Relaxed structures: P63mc GaN(11-20) on Cmcm InVO4(011)

2 cells of GaN(11-20) on 1 of InVO4(011), with [1-100] along [100]; the film is strained by +4.3% and +3.5% in the plane and −1.9% along its normal. The learned potential PET-MAD placed the film on the substrate, for up to three pairs of terminations. DFT then relaxed up to 6 Å on each side of the interface, with the rest of the substrate held and the rest of the film rigid, and the same atoms of each slab alone.

The interface (48 Ga, 14 In, 48 N, 56 O and 14 V atoms), relaxed in r2SCAN+rVV10:
180
Lattice="5.7511 0 0 0 10.7321 0 0 0 50.4" pbc="T T F"
O 5.748 5.44 6.903
O 0.003 0.245 6.986
O 1.383 2.78 7.077
O 4.359 2.771 7.077
V 5.75 1.93 7.572
In 2.875 3.681 8.175
In 0.002 9.443 8.236
V 5.749 5.78 8.443
O 5.745 7.505 8.624
O 1.517 5.099 9.153
O 4.231 5.096 9.154
O 5.748 1.923 9.251
O 2.875 7.787 9.707
O 1.41 10.138 9.67
O 4.34 10.137 9.669
O 2.875 2.272 9.761
V 2.875 9.35 10.256
In 2.874 5.903 10.681
In 5.75 0.582 10.845
V 2.874 2.469 11.397
O 2.874 4.084 11.773
O 2.877 9.427 11.907
O 1.405 1.71 12.026
O 4.345 1.712 12.026
O 1.481 6.748 12.188
O 4.269 6.746 12.187
O 0.001 4.409 12.336
O 0.001 9.783 12.335
V 0 5.993 12.82
In 0 2.563 13.406
In 2.876 7.929 13.406
V 0 9.865 13.992
O 0 0.725 14.487
O 0 6.094 14.484
O 1.476 9.095 14.596
O 4.275 9.095 14.596
O 1.4 3.44 14.822
O 4.351 3.44 14.822
O 2.876 1.078 14.931
O 2.876 6.441 14.933
V 2.876 2.669 15.426
In 0 4.605 16.012
In 2.876 9.971 16.012
V 2.876 6.541 16.597
O 2.876 2.77 17.089
O 2.876 8.133 17.092
O 1.4 5.771 17.201
O 4.351 5.771 17.201
O 1.476 0.116 17.427
O 4.275 0.116 17.427
O 0 3.117 17.539
O 0 8.486 17.536
V 0 10.078 18.031
In 2.876 1.282 18.617
In 0 6.648 18.617
V 0 3.218 19.202
O 5.745 4.801 19.694
O 5.745 10.165 19.687
O 1.472 2.446 19.807
O 4.284 2.436 19.811
O 2.857 5.127 20.126
O 1.387 7.479 20.093
O 4.348 7.472 20.084
O 2.869 10.542 20.118
V 2.867 6.692 20.698
In 2.895 3.326 21.213
In 5.737 8.678 21.215
V 2.859 10.669 21.774
O 2.876 1.511 22.307
O 2.868 6.669 22.344
O 1.389 9.915 22.362
O 4.317 9.907 22.372
O 4.313 4.206 22.638
O 1.567 3.987 22.758
O 5.659 1.83 23.025
O 5.66 7.649 23.002
V 5.75 3.485 23.353
In 5.724 10.699 23.762
In 2.97 5.2 24.027
O 0.992 5.904 24.435
V 0.04 7.27 24.633
O 5.557 3.713 24.979
O 4.14 6.746 25.044
O 0.141 9.21 25.053
N 2.802 4.642 26.256
N 1.122 1.86 26.42
N 2.953 10.008 26.439
Ga 1.078 3.772 26.452
N 1.135 7.383 26.481
Ga 2.881 6.59 26.559
Ga 1.212 9.293 26.592
Ga 2.789 1.093 26.662
Ga 3.912 3.94 27.783
Ga 0.075 1.236 27.911
N 3.974 1.954 27.904
N 0.028 4.605 27.877
Ga 0.082 6.604 27.92
Ga 3.975 9.306 27.899
N 3.977 7.298 27.97
N 0.061 9.996 27.994
N 2.93 4.609 29.415
Ga 2.955 1.258 29.514
N 1.075 1.937 29.493
Ga 1.04 3.935 29.467
Ga 2.958 6.617 29.514
N 1.081 7.289 29.497
Ga 1.07 9.305 29.527
N 2.95 9.982 29.5
Ga 0.085 1.259 31.042
N 3.958 1.942 31.039
Ga 3.923 3.946 31.006
N 0.057 4.615 31.027
Ga 0.083 6.618 31.045
Ga 3.939 9.306 31.044
N 3.96 7.296 31.052
N 0.06 9.986 31.06
Ga 2.959 1.256 32.595
N 1.08 1.932 32.595
Ga 1.058 3.939 32.594
N 2.939 4.616 32.593
Ga 2.959 6.622 32.595
N 1.08 7.298 32.595
Ga 1.058 9.305 32.594
N 2.939 9.982 32.593
Ga 0.083 1.256 34.156
N 3.956 1.932 34.156
Ga 3.933 3.939 34.154
N 0.063 4.616 34.154
Ga 0.083 6.622 34.156
N 3.956 7.298 34.156
Ga 3.933 9.305 34.154
N 0.063 9.982 34.154
Ga 2.959 1.256 35.716
N 1.08 1.932 35.716
Ga 1.058 3.939 35.714
N 2.939 4.616 35.714
Ga 2.959 6.622 35.716
N 1.08 7.298 35.716
Ga 1.058 9.305 35.714
N 2.939 9.982 35.714
Ga 0.083 1.256 37.276
N 3.956 1.932 37.276
Ga 3.933 3.939 37.274
N 0.063 4.616 37.274
Ga 0.083 6.622 37.276
N 3.956 7.298 37.276
Ga 3.933 9.305 37.274
N 0.063 9.982 37.274
Ga 2.959 1.256 38.836
N 1.08 1.932 38.836
Ga 1.058 3.939 38.835
N 2.939 4.616 38.834
Ga 2.959 6.622 38.836
N 1.08 7.298 38.836
Ga 1.058 9.305 38.835
N 2.939 9.982 38.834
Ga 0.077 1.251 40.366
N 3.944 1.925 40.394
Ga 3.941 3.933 40.364
N 0.074 4.608 40.394
Ga 0.077 6.617 40.366
N 3.944 7.291 40.394
Ga 3.941 9.299 40.364
N 0.074 9.974 40.394
Ga 2.936 1.257 42.007
N 1.083 1.938 41.976
Ga 1.082 3.941 42.007
N 2.934 4.62 41.975
Ga 2.936 6.623 42.007
N 1.083 7.304 41.976
Ga 1.082 9.307 42.007
N 2.934 9.986 41.975
Ga 5.62 1.129 43.248
Ga 4.151 3.812 43.247
Ga 5.62 6.495 43.248
Ga 4.151 9.178 43.247
N 3.981 1.986 43.453
N 0.035 4.671 43.451
N 3.981 7.352 43.453
N 0.035 10.037 43.451

The strained slab of P63mc GaN(11-20) alone (48 Ga and 48 N atoms), relaxed in r2SCAN+rVV10:
96
Lattice="5.7511 0 0 0 10.7321 0 0 0 30.24" pbc="T T F"
N 1.112 2.015 6.608
N 2.909 4.699 6.608
N 1.112 7.381 6.608
N 2.909 10.065 6.608
Ga 2.749 1.157 6.806
Ga 1.272 3.841 6.805
Ga 2.749 6.524 6.806
Ga 1.272 9.207 6.805
Ga 0.066 1.289 8.049
Ga 3.956 3.972 8.049
Ga 0.066 6.655 8.049
Ga 3.956 9.338 8.049
N 3.964 1.97 8.083
N 0.057 4.653 8.083
N 3.964 7.336 8.083
N 0.057 10.019 8.083
Ga 2.957 1.282 9.686
N 1.071 1.955 9.669
Ga 1.065 3.964 9.685
N 2.95 4.639 9.667
Ga 2.956 6.648 9.686
N 1.071 7.321 9.669
Ga 1.065 9.33 9.685
N 2.949 10.005 9.667
Ga 0.086 1.284 11.218
N 3.959 1.962 11.223
Ga 3.934 3.968 11.216
N 0.062 4.644 11.221
Ga 0.086 6.65 11.218
N 3.959 7.328 11.223
Ga 3.934 9.334 11.216
N 0.062 10.01 11.221
Ga 2.96 1.284 12.777
N 1.082 1.96 12.777
Ga 1.059 3.967 12.776
N 2.94 4.644 12.776
Ga 2.96 6.65 12.777
N 1.082 7.326 12.777
Ga 1.059 9.333 12.776
N 2.94 10.01 12.776
Ga 0.085 1.284 14.338
N 3.957 1.96 14.338
Ga 3.935 3.967 14.336
N 0.065 4.644 14.336
Ga 0.085 6.65 14.338
N 3.957 7.326 14.338
Ga 3.935 9.333 14.336
N 0.065 10.01 14.336
Ga 2.96 1.284 15.898
N 1.082 1.96 15.898
Ga 1.059 3.967 15.896
N 2.94 4.644 15.896
Ga 2.96 6.65 15.898
N 1.082 7.326 15.898
Ga 1.059 9.333 15.896
N 2.94 10.01 15.896
Ga 0.085 1.284 17.458
N 3.957 1.96 17.458
Ga 3.935 3.967 17.456
N 0.065 4.644 17.456
Ga 0.085 6.65 17.458
N 3.957 7.326 17.458
Ga 3.935 9.333 17.456
N 0.065 10.01 17.456
Ga 2.96 1.284 19.018
N 1.082 1.96 19.018
Ga 1.059 3.967 19.017
N 2.94 4.644 19.016
Ga 2.96 6.65 19.018
N 1.082 7.326 19.018
Ga 1.059 9.333 19.017
N 2.94 10.01 19.016
Ga 0.079 1.278 20.548
Ga 3.942 3.961 20.546
Ga 0.079 6.645 20.548
Ga 3.942 9.327 20.546
N 3.945 1.953 20.576
N 0.076 4.636 20.576
N 3.945 7.319 20.576
N 0.076 10.002 20.576
Ga 2.938 1.285 22.189
N 1.084 1.966 22.158
Ga 1.084 3.969 22.189
N 2.936 4.648 22.157
Ga 2.938 6.651 22.189
N 1.084 7.332 22.158
Ga 1.084 9.335 22.189
N 2.936 10.014 22.157
Ga 5.621 1.157 23.43
Ga 4.153 3.84 23.429
Ga 5.621 6.523 23.43
Ga 4.153 9.206 23.429
N 3.983 2.014 23.636
N 0.037 4.699 23.633
N 3.983 7.38 23.636
N 0.037 10.065 23.633
